Relaxed structures from a DFT study of H at the coincidence interface of Mo(110) with Si-terminated 3C-SiC(111)

They can include metastable forms and reference structures, such as a clean host or a free molecule. Learned potentials proposed many of the starting structures, and made any amorphous part.

A periodic cell (C40HMo70Si40), relaxed in r2SCAN with the first 32 atoms held:
151
Lattice="-2.7286 7.7175 0 -10.9142 0 0 0.1092 -0.5503 23.1472" pbc="T T T"
Si -10.949 0.038 20.033
Si -5.492 0.038 20.033
Si -10.917 6.227 20.016
Si -5.46 6.227 20.016
Si -8.182 1.572 20.094
Si -2.725 1.572 20.094
Si -10.912 3.148 20.081
Si -5.455 3.148 20.081
Si -8.202 4.701 20.083
Si -2.745 4.701 20.083
C -7.278 0.025 20.551
C -1.821 0.025 20.551
C -10.006 4.699 20.576
C -4.549 4.699 20.576
C -12.711 6.24 20.667
C -7.254 6.24 20.667
C -10.028 1.592 20.796
C -4.571 1.592 20.796
C -7.26 3.145 20.77
C -1.803 3.145 20.77
Mo -10.318 -0.107 22.623
Mo -4.861 -0.107 22.623
Mo -8.581 2.448 22.64
Mo -3.124 2.448 22.64
Mo -12.339 5.031 22.587
Mo -6.882 5.031 22.587
Mo -7.63 -0.115 22.688
Mo -2.173 -0.115 22.688
Mo -11.343 2.441 22.689
Mo -5.886 2.441 22.689
Mo -9.587 5.02 22.696
Mo -4.13 5.02 22.696
Mo -9.609 1.71 1.721
Mo -6.871 1.725 1.684
Mo -4.152 1.709 1.721
Mo -1.415 1.725 1.684
Mo -10.552 4.276 1.673
Mo -7.818 4.294 1.712
Mo -5.094 4.275 1.673
Mo -2.361 4.295 1.712
Mo -11.46 6.846 1.717
Mo -6.003 6.845 1.716
Mo -8.699 6.864 1.725
Mo -3.242 6.863 1.725
Mo -10.545 0.426 3.928
Mo -7.809 0.42 3.947
Mo -5.085 0.425 3.93
Mo -2.352 0.421 3.947
Mo -11.448 2.997 3.928
Mo -8.713 2.998 3.916
Mo -5.99 2.997 3.931
Mo -3.255 2.998 3.917
Mo -12.345 5.565 3.929
Mo -9.625 5.581 3.944
Mo -6.885 5.565 3.93
Mo -4.167 5.58 3.945
Mo -9.648 1.718 6.145
Mo -6.904 1.716 6.146
Mo -4.186 1.715 6.149
Mo -1.448 1.715 6.147
Mo -10.516 4.271 6.145
Mo -5.058 4.269 6.147
Mo -3.256 6.849 6.149
Mo -11.46 6.863 6.141
Mo -8.711 6.853 6.147
Mo -5.998 6.859 6.148
Mo -7.809 4.274 6.155
Mo -2.351 4.271 6.158
Mo -10.612 0.405 8.422
Mo -5.15 0.4 8.427
Mo -7.913 0.462 8.371
Mo -2.452 0.459 8.373
Mo -11.404 2.973 8.411
Mo -8.727 2.989 8.405
Mo -5.934 2.959 8.403
Mo -3.269 2.993 8.418
Mo -12.296 5.476 8.389
Mo -6.813 5.466 8.386
Mo -4.109 5.62 8.408
Mo -9.6 5.651 8.386
H -8.316 4.659 9.595
Mo -7.116 -0.062 10.638
Mo -1.653 -0.083 10.632
Mo -9.956 1.623 10.624
Mo -4.5 1.624 10.624
Mo -1.882 3.204 10.629
Mo -10.189 4.616 10.614
Mo -4.738 4.613 10.606
Mo -12.905 6.28 10.632
Mo -7.335 3.199 10.656
Mo -7.466 6.276 10.656
Si -8.226 1.587 12.524
Si -2.766 1.588 12.517
Si -10.983 3.129 12.527
Si -5.518 3.131 12.533
Si -8.26 4.685 12.54
Si -2.805 4.69 12.518
Si -10.975 6.227 12.517
Si -5.517 6.226 12.517
Si -10.952 0.056 12.559
Si -5.498 0.064 12.566
C -10.044 1.598 13.143
C -4.582 1.599 13.146
C -1.87 3.138 13.144
C -10.064 4.675 13.146
C -4.605 4.677 13.146
C -7.318 0.051 13.159
C -1.86 0.051 13.154
C -7.323 3.135 13.15
C -12.777 6.224 13.164
C -7.321 6.227 13.163
Si -7.312 0.048 15.047
Si -1.854 0.048 15.044
Si -10.039 1.596 15.041
Si -4.58 1.597 15.043
Si -7.314 3.134 15.041
Si -1.859 3.135 15.037
Si -10.044 4.678 15.04
Si -4.585 4.68 15.039
Si -12.763 6.219 15.047
Si -7.306 6.221 15.048
C -9.121 0.056 15.641
C -3.663 0.056 15.64
C -6.396 1.592 15.648
C -0.94 1.593 15.646
C -9.126 3.138 15.648
C -3.669 3.139 15.649
C -11.851 4.67 15.641
C -6.394 4.671 15.641
C -9.118 6.219 15.643
C -3.661 6.22 15.644
Si -9.111 0.052 17.541
Si -3.653 0.051 17.541
Si -11.843 4.674 17.543
Si -6.385 4.674 17.543
Si -9.115 6.216 17.549
Si -3.658 6.217 17.549
Si -6.392 1.594 17.557
Si -0.935 1.595 17.555
Si -9.119 3.14 17.56
Si -3.662 3.141 17.56
C -10.914 0.053 18.143
C -5.456 0.052 18.143
C -10.934 6.219 18.113
C -5.476 6.219 18.114
C -8.211 1.605 18.174
C -2.754 1.606 18.174
C -10.934 3.124 18.17
C -5.477 3.125 18.17
C -8.184 4.674 18.162
C -2.726 4.675 18.163

A periodic cell (C40HMo69Si40), relaxed in r2SCAN with the first 32 atoms held:
150
Lattice="-2.7286 7.7175 0 -10.9142 0 0 0.1092 -0.5503 23.1472" pbc="T T T"
Si -10.949 0.038 20.033
Si -5.492 0.038 20.033
Si -10.917 6.227 20.016
Si -5.46 6.227 20.016
Si -8.182 1.572 20.094
Si -2.725 1.572 20.094
Si -10.912 3.148 20.081
Si -5.455 3.148 20.081
Si -8.202 4.701 20.083
Si -2.745 4.701 20.083
C -7.278 0.025 20.551
C -1.821 0.025 20.551
C -10.006 4.699 20.576
C -4.549 4.699 20.576
C -12.711 6.24 20.667
C -7.254 6.24 20.667
C -10.028 1.592 20.796
C -4.571 1.592 20.796
C -7.26 3.145 20.77
C -1.803 3.145 20.77
Mo -10.318 -0.107 22.623
Mo -4.861 -0.107 22.623
Mo -8.581 2.448 22.64
Mo -3.124 2.448 22.64
Mo -12.339 5.031 22.587
Mo -6.882 5.031 22.587
Mo -7.63 -0.115 22.688
Mo -2.173 -0.115 22.688
Mo -11.343 2.441 22.689
Mo -5.886 2.441 22.689
Mo -9.587 5.02 22.696
Mo -4.13 5.02 22.696
Mo -9.592 1.701 1.732
Mo -6.86 1.717 1.693
Mo -4.137 1.703 1.726
Mo -1.398 1.718 1.691
Mo -10.534 4.268 1.685
Mo -7.806 4.287 1.722
Mo -5.082 4.267 1.681
Mo -2.343 4.289 1.723
Mo -11.443 6.839 1.726
Mo -5.99 6.84 1.722
Mo -8.687 6.857 1.733
Mo -3.226 6.855 1.732
Mo -5.062 0.417 3.946
Mo -11.412 2.978 3.947
Mo -8.68 2.977 3.941
Mo -5.958 2.982 3.941
Mo -3.227 2.987 3.926
Mo -12.313 5.55 3.944
Mo -6.864 5.55 3.94
Mo -4.137 5.567 3.949
Mo -10.503 0.409 3.952
Mo -7.779 0.405 3.974
Mo -2.323 0.408 3.958
Mo -9.6 5.564 3.967
Mo -5.949 6.838 6.143
Mo -9.586 1.681 6.2
Mo -6.877 1.669 6.215
Mo -4.156 1.703 6.16
Mo -1.398 1.697 6.154
Mo -7.754 4.239 6.175
Mo -10.477 4.255 6.164
Mo -5.028 4.254 6.152
Mo -2.307 4.262 6.162
Mo -8.658 6.823 6.173
Mo -3.207 6.83 6.169
Mo -11.391 6.857 6.218
Mo -2.392 0.446 8.347
Mo -5.059 0.375 8.396
Mo -11.375 2.944 8.435
Mo -8.68 2.93 8.446
Mo -3.226 2.986 8.414
Mo -12.243 5.444 8.425
Mo -9.506 5.545 8.392
Mo -6.763 5.456 8.401
Mo -4.061 5.61 8.414
Mo -10.519 0.373 8.459
Mo -7.818 0.427 8.524
Mo -5.888 2.962 8.464
H -9.069 7.066 9.601
Mo -1.645 -0.048 10.615
Mo -10.044 1.703 10.643
Mo -4.517 1.668 10.637
Mo -1.927 3.198 10.635
Mo -7.368 3.274 10.642
Mo -10.238 4.632 10.626
Mo -4.753 4.658 10.614
Mo -7.552 6.318 10.626
Mo -12.957 6.263 10.653
Si -5.593 0.105 12.484
Si -8.257 1.599 12.463
Si -2.808 1.609 12.524
Si -5.571 3.153 12.517
Si -8.32 4.734 12.52
Si -2.847 4.712 12.538
Si -11 6.291 12.458
Si -5.571 6.258 12.503
Si -10.979 0.086 12.563
Si -11.028 3.165 12.552
C -7.367 0.088 13.131
C -1.898 0.074 13.144
C -10.08 1.633 13.136
C -4.633 1.621 13.125
C -7.378 3.174 13.121
C -1.916 3.161 13.149
C -10.116 4.718 13.135
C -4.653 4.704 13.133
C -7.378 6.276 13.126
C -12.811 6.25 13.154
Si -7.344 0.071 15.019
Si -1.883 0.065 15.038
Si -10.063 1.617 15.031
Si -4.615 1.613 15.022
Si -7.349 3.156 15.015
Si -1.891 3.153 15.042
Si -10.075 4.704 15.026
Si -4.619 4.699 15.03
Si -12.789 6.239 15.036
Si -7.343 6.247 15.019
C -9.149 0.074 15.635
C -3.693 0.074 15.628
C -6.426 1.614 15.634
C -0.966 1.609 15.642
C -9.154 3.16 15.639
C -3.701 3.156 15.642
C -11.879 4.689 15.638
C -6.427 4.694 15.624
C -9.147 6.242 15.632
C -3.688 6.236 15.637
Si -9.127 0.062 17.533
Si -3.672 0.062 17.532
Si -6.409 1.607 17.545
Si -11.859 4.685 17.539
Si -6.405 4.687 17.531
Si -9.131 6.229 17.538
Si -3.674 6.226 17.543
Si -0.951 1.604 17.552
Si -9.135 3.152 17.552
Si -3.681 3.151 17.554
C -10.927 0.061 18.142
C -5.471 0.063 18.139
C -10.947 6.229 18.113
C -5.492 6.229 18.111
C -8.225 1.615 18.172
C -2.769 1.614 18.172
C -10.948 3.133 18.169
C -5.494 3.136 18.167
C -8.199 4.685 18.16
C -2.741 4.683 18.161

A periodic cell (C40HMo70Si40), relaxed in r2SCAN with the first 32 atoms held:
151
Lattice="-2.7286 7.7175 0 -10.9142 0 0 0.1092 -0.5503 23.1472" pbc="T T T"
Si -10.949 0.038 20.033
Si -5.492 0.038 20.033
Si -10.917 6.227 20.016
Si -5.46 6.227 20.016
Si -8.182 1.572 20.094
Si -2.725 1.572 20.094
Si -10.912 3.148 20.081
Si -5.455 3.148 20.081
Si -8.202 4.701 20.083
Si -2.745 4.701 20.083
C -7.278 0.025 20.551
C -1.821 0.025 20.551
C -10.006 4.699 20.576
C -4.549 4.699 20.576
C -12.711 6.24 20.667
C -7.254 6.24 20.667
C -10.028 1.592 20.796
C -4.571 1.592 20.796
C -7.26 3.145 20.77
C -1.803 3.145 20.77
Mo -10.318 -0.107 22.623
Mo -4.861 -0.107 22.623
Mo -8.581 2.448 22.64
Mo -3.124 2.448 22.64
Mo -12.339 5.031 22.587
Mo -6.882 5.031 22.587
Mo -7.63 -0.115 22.688
Mo -2.173 -0.115 22.688
Mo -11.343 2.441 22.689
Mo -5.886 2.441 22.689
Mo -9.587 5.02 22.696
Mo -4.13 5.02 22.696
Mo -9.607 1.707 1.72
Mo -6.87 1.723 1.683
Mo -4.15 1.708 1.719
Mo -1.414 1.723 1.684
Mo -10.549 4.274 1.673
Mo -7.816 4.293 1.712
Mo -5.092 4.273 1.673
Mo -2.359 4.292 1.713
Mo -11.458 6.843 1.715
Mo -6.001 6.843 1.717
Mo -8.698 6.862 1.724
Mo -3.241 6.861 1.724
Mo -10.542 0.421 3.927
Mo -7.806 0.417 3.945
Mo -5.083 0.422 3.93
Mo -2.349 0.417 3.946
Mo -11.445 2.993 3.929
Mo -8.709 2.995 3.917
Mo -5.986 2.995 3.927
Mo -3.253 2.995 3.917
Mo -12.342 5.56 3.928
Mo -9.621 5.576 3.943
Mo -6.882 5.562 3.928
Mo -4.164 5.577 3.945
Mo -9.644 1.713 6.144
Mo -6.899 1.711 6.145
Mo -4.183 1.713 6.145
Mo -1.444 1.715 6.145
Mo -10.508 4.266 6.148
Mo -5.056 4.266 6.149
Mo -8.705 6.843 6.147
Mo -3.254 6.845 6.147
Mo -11.455 6.852 6.137
Mo -5.994 6.858 6.145
Mo -7.8 4.27 6.156
Mo -2.346 4.268 6.159
Mo -7.895 0.419 8.326
Mo -10.621 0.39 8.408
Mo -5.141 0.399 8.42
Mo -2.445 0.462 8.371
Mo -11.397 2.969 8.411
Mo -8.726 3.004 8.4
Mo -5.931 2.973 8.4
Mo -3.268 2.996 8.417
Mo -12.279 5.472 8.393
Mo -6.819 5.47 8.4
Mo -9.557 5.608 8.403
Mo -4.104 5.617 8.408
H -8.214 1.734 9.769
Mo -7.104 -0.077 10.631
Mo -1.659 -0.082 10.631
Mo -9.974 1.62 10.644
Mo -4.501 1.634 10.62
Mo -1.881 3.196 10.629
Mo -10.202 4.616 10.605
Mo -4.732 4.621 10.607
Mo -12.918 6.272 10.634
Mo -7.468 6.276 10.639
Mo -7.331 3.271 10.664
Si -8.235 1.6 12.537
Si -2.771 1.591 12.518
Si -10.987 3.139 12.529
Si -5.521 3.139 12.533
Si -8.273 4.703 12.533
Si -2.808 4.691 12.519
Si -10.981 6.231 12.514
Si -5.524 6.229 12.519
Si -10.959 0.057 12.564
Si -5.496 0.066 12.561
C -10.052 1.604 13.148
C -4.588 1.605 13.144
C -7.33 3.148 13.146
C -1.874 3.141 13.145
C -4.607 4.682 13.149
C -7.322 0.06 13.15
C -1.866 0.054 13.157
C -10.07 4.683 13.15
C -12.781 6.228 13.164
C -7.326 6.234 13.169
Si -7.314 0.052 15.043
Si -1.858 0.051 15.046
Si -10.044 1.599 15.044
Si -4.583 1.6 15.042
Si -7.318 3.141 15.039
Si -1.862 3.138 15.039
Si -10.047 4.683 15.041
Si -4.587 4.684 15.041
Si -12.766 6.222 15.048
Si -7.309 6.225 15.051
C -9.123 0.059 15.639
C -3.666 0.06 15.642
C -6.4 1.597 15.645
C -0.944 1.596 15.648
C -9.128 3.142 15.648
C -3.671 3.142 15.65
C -11.854 4.674 15.642
C -6.396 4.676 15.642
C -9.122 6.224 15.644
C -3.663 6.224 15.645
Si -9.112 0.054 17.541
Si -3.655 0.054 17.542
Si -11.845 4.676 17.544
Si -6.387 4.676 17.544
Si -9.117 6.219 17.549
Si -3.659 6.219 17.55
Si -6.394 1.597 17.555
Si -0.937 1.597 17.556
Si -9.12 3.143 17.56
Si -3.663 3.143 17.561
C -10.914 0.055 18.143
C -5.458 0.055 18.143
C -10.935 6.221 18.114
C -5.478 6.222 18.114
C -8.212 1.607 18.174
C -2.755 1.608 18.175
C -10.936 3.126 18.17
C -5.479 3.126 18.17
C -8.185 4.677 18.162
C -2.728 4.676 18.163

A periodic cell (C40HMo70Si40), relaxed in r2SCAN with the first 32 atoms held:
151
Lattice="-2.7286 7.7175 0 -10.9142 0 0 0.1092 -0.5503 23.1472" pbc="T T T"
Si -10.949 0.038 20.033
Si -5.492 0.038 20.033
Si -10.917 6.227 20.016
Si -5.46 6.227 20.016
Si -8.182 1.572 20.094
Si -2.725 1.572 20.094
Si -10.912 3.148 20.081
Si -5.455 3.148 20.081
Si -8.202 4.701 20.083
Si -2.745 4.701 20.083
C -7.278 0.025 20.551
C -1.821 0.025 20.551
C -10.006 4.699 20.576
C -4.549 4.699 20.576
C -12.711 6.24 20.667
C -7.254 6.24 20.667
C -10.028 1.592 20.796
C -4.571 1.592 20.796
C -7.26 3.145 20.77
C -1.803 3.145 20.77
Mo -10.318 -0.107 22.623
Mo -4.861 -0.107 22.623
Mo -8.581 2.448 22.64
Mo -3.124 2.448 22.64
Mo -12.339 5.031 22.587
Mo -6.882 5.031 22.587
Mo -7.63 -0.115 22.688
Mo -2.173 -0.115 22.688
Mo -11.343 2.441 22.689
Mo -5.886 2.441 22.689
Mo -9.587 5.02 22.696
Mo -4.13 5.02 22.696
Mo -9.609 1.708 1.721
Mo -6.872 1.724 1.685
Mo -4.152 1.708 1.721
Mo -1.415 1.724 1.684
Mo -10.551 4.274 1.673
Mo -7.819 4.293 1.713
Mo -5.095 4.275 1.674
Mo -2.362 4.293 1.713
Mo -11.46 6.844 1.716
Mo -6.004 6.844 1.717
Mo -8.7 6.863 1.725
Mo -3.243 6.862 1.725
Mo -10.545 0.424 3.93
Mo -7.81 0.42 3.948
Mo -5.088 0.424 3.931
Mo -2.354 0.419 3.948
Mo -11.449 2.995 3.929
Mo -8.713 2.996 3.918
Mo -5.99 2.996 3.929
Mo -3.257 2.996 3.916
Mo -12.346 5.563 3.929
Mo -9.624 5.578 3.945
Mo -6.888 5.563 3.931
Mo -4.169 5.579 3.945
Mo -9.649 1.716 6.148
Mo -1.451 1.713 6.147
Mo -10.518 4.269 6.144
Mo -5.061 4.267 6.148
Mo -8.712 6.85 6.149
Mo -11.459 6.858 6.139
Mo -6.001 6.86 6.146
Mo -6.91 1.711 6.151
Mo -4.192 1.716 6.151
Mo -7.807 4.269 6.159
Mo -2.356 4.267 6.154
Mo -3.259 6.847 6.151
Mo -10.627 0.409 8.419
Mo -5.158 0.401 8.428
Mo -7.929 0.46 8.371
Mo -2.462 0.462 8.378
Mo -11.407 2.97 8.407
Mo -8.726 2.987 8.416
Mo -5.95 2.967 8.413
Mo -3.274 2.996 8.42
Mo -12.306 5.468 8.373
Mo -6.82 5.471 8.393
Mo -9.537 5.603 8.387
Mo -4.115 5.62 8.409
H -10.919 6.337 9.593
Mo -1.653 -0.077 10.638
Mo -9.96 1.64 10.62
Mo -4.499 1.622 10.625
Mo -7.343 3.208 10.631
Mo -1.888 3.2 10.628
Mo -10.2 4.62 10.611
Mo -4.735 4.615 10.607
Mo -12.905 6.289 10.647
Mo -7.449 6.274 10.636
Mo -7.105 -0.049 10.669
Si -8.224 1.596 12.518
Si -2.764 1.591 12.518
Si -10.982 3.133 12.529
Si -5.522 3.133 12.526
Si -8.261 4.691 12.521
Si -2.804 4.691 12.517
Si -10.97 6.228 12.536
Si -5.515 6.225 12.518
Si -10.951 0.065 12.563
Si -5.478 0.057 12.568
C -10.04 1.603 13.144
C -4.58 1.603 13.145
C -7.324 3.142 13.146
C -1.867 3.141 13.144
C -10.06 4.677 13.148
C -4.603 4.677 13.145
C -7.31 0.057 13.152
C -1.859 0.053 13.155
C -12.776 6.229 13.162
C -7.316 6.223 13.168
Si -1.853 0.05 15.044
Si -7.308 0.052 15.043
Si -10.036 1.599 15.041
Si -4.578 1.599 15.042
Si -7.313 3.138 15.039
Si -1.857 3.137 15.038
Si -10.04 4.68 15.041
Si -4.583 4.68 15.038
Si -12.762 6.221 15.047
Si -7.303 6.22 15.05
C -9.118 0.058 15.637
C -3.662 0.057 15.64
C -6.394 1.595 15.646
C -0.938 1.594 15.645
C -9.124 3.14 15.649
C -3.667 3.141 15.649
C -11.85 4.673 15.64
C -6.391 4.672 15.642
C -9.116 6.222 15.643
C -3.66 6.222 15.643
Si -9.109 0.053 17.54
Si -3.652 0.053 17.541
Si -11.842 4.675 17.543
Si -6.384 4.675 17.544
Si -9.114 6.218 17.549
Si -3.657 6.217 17.549
Si -6.391 1.596 17.556
Si -0.934 1.596 17.555
Si -9.118 3.142 17.56
Si -3.661 3.142 17.56
C -10.912 0.054 18.142
C -5.455 0.054 18.142
C -10.933 6.22 18.113
C -5.475 6.22 18.114
C -8.21 1.606 18.173
C -2.753 1.606 18.174
C -10.933 3.125 18.17
C -5.476 3.125 18.17
C -8.183 4.676 18.162
C -2.726 4.676 18.162

A slab (C40HMo70Si40, net moment 1 μB), relaxed in r2SCAN with the first 32 atoms held:
151
Lattice="-2.7286 7.7175 0 -10.9142 0 0 0 0 34.14" pbc="T T F"
Si -5.492 0.038 13.994
Si -0.035 0.038 13.994
Si -10.912 3.148 14.042
Si -5.455 3.148 14.042
Si -8.202 4.701 14.045
Si -2.745 4.701 14.045
Si -10.917 6.227 13.978
Si -5.46 6.227 13.978
Si -8.182 1.572 14.055
Si -2.725 1.572 14.055
C -7.278 0.025 14.513
C -1.821 0.025 14.513
C -10.006 4.699 14.537
C -4.549 4.699 14.537
C -12.711 6.24 14.628
C -7.254 6.24 14.628
C -7.26 3.145 14.731
C -1.803 3.145 14.731
C -10.028 1.592 14.758
C -4.571 1.592 14.758
Mo -12.339 5.031 16.548
Mo -6.882 5.031 16.548
Mo -11.343 2.441 16.65
Mo -8.581 2.448 16.601
Mo -5.886 2.441 16.65
Mo -3.124 2.448 16.601
Mo -13.046 7.61 16.584
Mo -10.358 7.602 16.65
Mo -7.589 7.61 16.584
Mo -4.901 7.602 16.65
Mo -9.587 5.02 16.657
Mo -4.13 5.02 16.657
H -0.059 0.051 4.987
Si -5.511 0.048 6.502
Si -0.052 0.049 6.473
Si -8.247 1.585 6.508
Si -2.779 1.585 6.509
Si -10.969 3.135 6.507
Si -5.512 3.135 6.501
Si -8.238 4.678 6.5
Si -2.781 4.679 6.508
Si -10.972 6.227 6.505
Si -5.503 6.227 6.506
C -7.318 0.047 7.099
C -1.85 0.048 7.101
C -10.058 1.587 7.1
C -4.592 1.593 7.097
C -7.325 3.13 7.094
C -1.867 3.132 7.099
C -10.05 4.682 7.093
C -4.593 4.679 7.098
C -12.782 6.228 7.096
C -7.316 6.222 7.092
Si -7.311 0.047 8.999
Si -1.854 0.047 8.997
Si -10.045 1.595 8.998
Si -4.586 1.594 9
Si -7.318 3.132 8.997
Si -1.86 3.132 9.001
Si -10.041 4.68 8.996
Si -4.584 4.679 8.999
Si -12.766 6.221 8.994
Si -7.308 6.221 8.995
C -9.122 0.054 9.607
C -3.664 0.054 9.604
C -6.4 1.591 9.619
C -0.944 1.59 9.621
C -9.129 3.137 9.617
C -3.671 3.137 9.621
C -11.853 4.673 9.605
C -6.396 4.671 9.606
C -9.117 6.221 9.611
C -3.661 6.221 9.613
Si -3.654 0.05 11.497
Si -9.112 0.05 11.498
Si -6.394 1.593 11.515
Si -0.937 1.593 11.516
Si -9.121 3.14 11.518
Si -3.664 3.14 11.521
Si -11.844 4.675 11.5
Si -6.387 4.674 11.5
Si -9.114 6.217 11.507
Si -3.658 6.217 11.507
C -10.913 0.053 12.112
C -5.456 0.053 12.111
C -8.213 1.605 12.143
C -2.756 1.604 12.144
C -10.937 3.124 12.139
C -5.48 3.124 12.139
C -8.185 4.674 12.131
C -2.728 4.674 12.132
C -10.933 6.219 12.082
C -5.477 6.219 12.082
Mo -9.498 1.159 18.833
Mo -6.762 1.178 18.795
Mo -4.043 1.158 18.834
Mo -1.304 1.176 18.792
Mo -10.443 3.724 18.786
Mo -7.708 3.745 18.821
Mo -4.988 3.726 18.782
Mo -2.25 3.744 18.822
Mo -11.348 6.298 18.824
Mo -8.594 6.311 18.837
Mo -5.894 6.298 18.827
Mo -3.133 6.311 18.839
Mo -11.336 2.449 21.037
Mo -8.607 2.448 21.036
Mo -5.875 2.449 21.037
Mo -3.15 2.448 21.014
Mo -12.232 5.013 21.046
Mo -6.785 5.02 21.03
Mo -13.152 7.591 21.026
Mo -7.705 7.598 21.042
Mo -9.515 5.033 21.053
Mo -4.055 5.026 21.051
Mo -10.426 7.583 21.06
Mo -4.97 7.59 21.059
Mo -6.79 1.145 23.275
Mo -9.518 1.162 23.275
Mo -4.069 1.152 23.276
Mo -1.331 1.163 23.25
Mo -10.424 3.748 23.279
Mo -7.697 3.732 23.274
Mo -4.967 3.729 23.255
Mo -2.232 3.742 23.274
Mo -11.336 6.315 23.285
Mo -8.608 6.295 23.287
Mo -5.887 6.309 23.254
Mo -3.142 6.303 23.256
Mo -8.607 2.446 25.471
Mo -5.896 2.441 25.495
Mo -3.15 2.446 25.511
Mo -11.321 2.453 25.495
Mo -12.25 5.031 25.541
Mo -9.528 5.024 25.524
Mo -6.801 5.024 25.505
Mo -4.069 5.023 25.479
Mo -13.144 7.586 25.504
Mo -10.417 7.587 25.524
Mo -7.695 7.58 25.541
Mo -4.962 7.587 25.48
Mo -1.298 1.116 27.63
Mo -9.606 1.222 27.611
Mo -4.006 1.179 27.568
Mo -6.823 1.292 27.571
Mo -10.397 3.599 27.568
Mo -7.609 3.668 27.613
Mo -2.298 3.712 27.569
Mo -5.007 3.774 27.63
Mo -5.769 6.284 27.634
Mo -3.262 6.326 27.634

A slab (C40HMo70Si40, net moment 2 μB), relaxed in r2SCAN with the first 32 atoms held:
151
Lattice="-2.7286 7.7175 0 -10.9142 0 0 0 0 34.14" pbc="T T F"
Si -5.492 0.038 13.994
Si -0.035 0.038 13.994
Si -10.912 3.148 14.042
Si -5.455 3.148 14.042
Si -8.202 4.701 14.045
Si -2.745 4.701 14.045
Si -10.917 6.227 13.978
Si -5.46 6.227 13.978
Si -8.182 1.572 14.055
Si -2.725 1.572 14.055
C -7.278 0.025 14.513
C -1.821 0.025 14.513
C -10.006 4.699 14.537
C -4.549 4.699 14.537
C -12.711 6.24 14.628
C -7.254 6.24 14.628
C -7.26 3.145 14.731
C -1.803 3.145 14.731
C -10.028 1.592 14.758
C -4.571 1.592 14.758
Mo -12.339 5.031 16.548
Mo -6.882 5.031 16.548
Mo -11.343 2.441 16.65
Mo -8.581 2.448 16.601
Mo -5.886 2.441 16.65
Mo -3.124 2.448 16.601
Mo -13.046 7.61 16.584
Mo -10.358 7.602 16.65
Mo -7.589 7.61 16.584
Mo -4.901 7.602 16.65
Mo -9.587 5.02 16.657
Mo -4.13 5.02 16.657
Si -5.511 0.049 6.502
Si -0.054 0.049 6.502
Si -8.242 1.587 6.505
Si -2.785 1.587 6.505
Si -10.969 3.136 6.501
Si -5.512 3.136 6.501
Si -8.239 4.677 6.5
Si -2.781 4.677 6.5
Si -10.966 6.224 6.502
Si -5.509 6.224 6.502
C -7.318 0.047 7.099
C -1.861 0.047 7.099
C -10.051 1.594 7.099
C -4.594 1.594 7.099
C -7.324 3.131 7.096
C -1.867 3.131 7.096
C -10.049 4.68 7.095
C -4.592 4.68 7.095
C -12.776 6.221 7.095
C -7.318 6.221 7.094
Si -7.311 0.047 8.999
Si -1.854 0.047 8.999
Si -10.044 1.594 9.001
Si -4.587 1.594 9.001
Si -7.317 3.132 8.998
Si -1.86 3.132 8.998
Si -10.041 4.679 8.997
Si -4.584 4.679 8.997
Si -12.766 6.221 8.996
Si -7.309 6.221 8.996
C -9.122 0.054 9.606
C -3.665 0.054 9.605
C -6.401 1.59 9.62
C -0.944 1.59 9.62
C -9.128 3.137 9.62
C -3.671 3.137 9.62
C -11.852 4.671 9.606
C -6.395 4.671 9.606
C -9.117 6.221 9.612
C -3.66 6.221 9.612
Si -3.655 0.05 11.498
Si -9.112 0.05 11.498
Si -6.395 1.593 11.516
Si -0.937 1.593 11.516
Si -9.121 3.14 11.52
Si -3.664 3.14 11.52
Si -11.844 4.674 11.501
Si -6.387 4.675 11.5
Si -9.115 6.217 11.507
Si -3.658 6.217 11.507
C -10.913 0.052 12.111
C -5.456 0.053 12.111
C -8.213 1.605 12.144
C -2.756 1.604 12.143
C -10.937 3.124 12.139
C -5.48 3.124 12.139
C -8.185 4.675 12.132
C -2.728 4.674 12.132
C -10.934 6.219 12.082
C -5.477 6.219 12.082
Mo -9.497 1.158 18.833
Mo -6.761 1.177 18.796
Mo -4.041 1.157 18.834
Mo -1.303 1.175 18.792
Mo -10.442 3.722 18.787
Mo -7.706 3.743 18.821
Mo -4.986 3.725 18.783
Mo -2.249 3.743 18.822
Mo -11.347 6.297 18.824
Mo -8.592 6.31 18.837
Mo -5.893 6.297 18.828
Mo -3.132 6.31 18.839
Mo -11.334 2.446 21.039
Mo -8.604 2.445 21.036
Mo -5.872 2.447 21.039
Mo -3.147 2.445 21.015
Mo -12.229 5.011 21.045
Mo -6.783 5.019 21.03
Mo -13.15 7.59 21.026
Mo -7.702 7.596 21.043
Mo -9.513 5.031 21.052
Mo -4.052 5.023 21.053
Mo -10.423 7.58 21.059
Mo -4.969 7.588 21.059
Mo -6.787 1.142 23.275
Mo -4.065 1.149 23.279
Mo -9.514 1.158 23.276
Mo -1.328 1.16 23.253
Mo -10.419 3.743 23.277
Mo -7.696 3.73 23.273
Mo -4.967 3.726 23.253
Mo -2.228 3.736 23.276
Mo -11.333 6.312 23.282
Mo -8.604 6.293 23.289
Mo -5.884 6.305 23.258
Mo -3.139 6.297 23.256
Mo -11.311 2.447 25.498
Mo -8.604 2.444 25.47
Mo -5.893 2.439 25.494
Mo -3.151 2.443 25.509
Mo -12.241 5.025 25.535
Mo -9.526 5.019 25.524
Mo -6.797 5.019 25.507
Mo -4.062 5.011 25.472
Mo -13.137 7.577 25.501
Mo -10.413 7.588 25.528
Mo -7.697 7.577 25.544
Mo -4.957 7.583 25.489
Mo -9.618 1.206 27.628
Mo -4.039 1.192 27.585
Mo -6.816 1.29 27.572
Mo -10.395 3.58 27.574
Mo -7.612 3.67 27.606
Mo -2.293 3.703 27.565
Mo -4.991 3.76 27.64
Mo -5.746 6.275 27.642
Mo -3.223 6.285 27.618
Mo -1.277 1.094 27.658
H -2.826 0.242 28.744
